Crystal record: Ba2FePbO6 (Fm-3m)

This crystal was derived from Sr2FePbO6 (I4/m; itself a constructed crystal) by replacing Sr by Ba.

Our DFT code relaxed the cell in PBEsol, with our DFT code's soft PAW datasets, plane waves to 420 eV, Gaussian smearing of 0.1 eV. That geometry also served for the hybrid HSE06 (our DFT code) and LDA+SOC (VASP).

Computing times, on virtual CPUs of a shared AMD EPYC server
Method | k-points | One run
PBEsol (our DFT code) | 8×8×8 | 42 s on 1 CPU
LDA+SOC (VASP) | 8×8×8 | not given
r2SCAN-L (VASP) | 8×8×8 | not given
r2SCAN (VASP) | 8×8×8 | not given
HSE06 (our DFT code) | 8×8×8 | 39 s on 16 CPUs
PBEsol+DMFT (w2dynamics) | 8×8×8 | not given
One run is the wall time to compute the 10-atom cell from scratch, at fixed geometry with those k-points, plus any analysis of its bands, orbitals and charges, which differs between methods. DMFT's k-points and times are for primitive cells, which can have fewer atoms, and one run covers its bands and all the iterations of its loop.

HSE06 tends to make a metal's bands too wide and its moments too large, so a GGA is often nearer to measurement. Bulk Ba2FePbO6 was computed with parallel spins. At its relaxed geometry under PBEsol, the lower of two antiparallel starts ends about 20 meV per magnetic atom lower, so the moment, gap and stability given are not the ground state's.

Formation energy (eV/atom): PBEsol gives −1.888
Spin moment per atom (μB): PBEsol gives 0.34, HSE06 gives 0.40, LDA+SOC gives 0.34
Volume per atom (Å³): PBEsol gives 13.69
Bulk modulus (GPa): PBEsol gives 135

It has no band gap in PBEsol, and the states at the Fermi level are mainly Fe d and O p. It has none in HSE06 either. The machine-learned potential CHGNet 0.3.0 disagrees on the volume per atom, giving 14.70 Å³. Dynamical mean-field theory (PBEsol+DMFT in w2dynamics; U = 7.2 eV and J = 0.82 eV on Fe d; a static U of 8 eV on O p) describes the paramagnet at 600 K. Such results depend on U and J, and some true Mott insulators stay metals. The paramagnet is a bad metal, in which d electrons of Fe scatter too strongly to form quasiparticles, so it has no mass enhancement. It has unscreened d moments of up to 3.5 μB.

At 0 K, PBEsol finds no imaginary vibration at the zone centre, though the machine-learned potential CHGNet 0.3.0 finds it unstable, with imaginary vibration at the zone centre (down to 74i cm⁻¹).

The crystal is cubic (Fm-3m). Its primitive cell in POSCAR format:
Ba2FePbO6
1.0
-2.8923 2.8923 4.0903
2.8923 -2.8923 4.0903
2.8923 2.8923 -4.0903
O Fe Ba Pb
6 1 2 1
Direct
0.2693 0.2693 0
0.7307 0.7307 0
0.2693 0.2693 0.5386
0.7307 0.7307 0.4614
0.2693 0.7307 0
0.7307 0.2693 0
0.5 0.5 0
0.75 0.25 0.5
0.25 0.75 0.5
0 0 0